Relaxed crystal structures

NaH2AsO4·H2O (P212121), relaxed in r2SCAN:
{"group": "P2_12_12_1", "cell": {"a": 5.114, "b": 8.41, "c": 10.295}, "sites": [["Na", "4a", 0.0768, 0.0948, 0.0915], ["H", "4a", 0.0408, 0.5076, 0.8012], ["H", "4a", 0.0565, 0.4487, 0.0492], ["H", "4a", 0.1402, 0.8835, 0.3499], ["H", "4a", 0.179, 0.2684, 0.3922], ["As", "4a", 0.0838, 0.3051, 0.6588], ["O", "4a", 0.0721, 0.8648, 0.4373], ["O", "4a", 0.172, 0.3929, 0.5211], ["O", "4a", 0.1759, 0.4202, 0.7896], ["O", "4a", 0.1975, 0.1229, 0.6856], ["O", "4a", 0.2452, 0.1971, 0.3219]]}

KNaSmTaO5 (P4/nmm), relaxed in r2SCAN:
{"group": "P4/nmm", "origin": 2, "cell": {"a": 5.691, "c": 8.226}, "sites": [["K", "2a", 0.75, 0.25, 0], ["Na", "2c", 0.25, 0.25, 0.2411], ["Sm", "2b", 0.75, 0.25, 0.5], ["Ta", "2c", 0.25, 0.25, 0.7407], ["O", "2c", 0.25, 0.25, 0.9649], ["O", "8j", 0.0187, 0.0187, 0.6693]]}

Na2Zn2Si2O7 (Ama2), relaxed in r2SCAN:
{"group": "Ama2", "cell": {"a": 13.634, "b": 9.2, "c": 5.089}, "sites": [["Na", "4a", 0, 0, 0], ["Na", "4b", 0.25, 0.0361, 0.0139], ["Zn", "8c", 0.0801, 0.2141, 0.5474], ["Si", "8c", 0.1403, 0.3787, 0.0407], ["O", "4b", 0.25, 0.312, 0.1173], ["O", "8c", 0.0625, 0.2636, 0.1735], ["O", "8c", 0.1271, 0.3875, 0.7266], ["O", "8c", 0.1285, 0.036, 0.6785]]}

Na3TlO2 (Pnma), relaxed in r2SCAN:
{"group": "Pnma", "cell": {"a": 11.419, "b": 6.68, "c": 5.347}, "sites": [["Na", "4c", 0.0769, 0.25, 0.2528], ["Na", "8d", 0.1662, -0.0019, 0.7522], ["Tl", "4c", 0.4093, 0.25, 0.7401], ["O", "4a", 0, 0, 0], ["O", "4c", 0.2427, 0.25, 0.4916]]}

Na4PbO4 (P-1), relaxed in r2SCAN:
{"group": "P-1", "cell": {"a": 5.931, "b": 5.936, "c": 8.965, "alpha": 70.93, "beta": 82.49, "gamma": 68.76}, "sites": [["Na", "2i", 0.2214, 0.1121, 0.2054], ["Na", "2i", 0.2357, 0.9808, 0.5677], ["Na", "2i", 0.2461, 0.564, 0.4086], ["Na", "2i", 0.2518, 0.7481, 0.9949], ["Pb", "2i", 0.225, 0.3389, 0.7709], ["O", "2i", 0.0107, 0.1155, 0.8041], ["O", "2i", 0.0147, 0.685, 0.6225], ["O", "2i", 0.3419, 0.348, 0.9734], ["O", "2i", 0.4915, 0.1996, 0.6146]]}
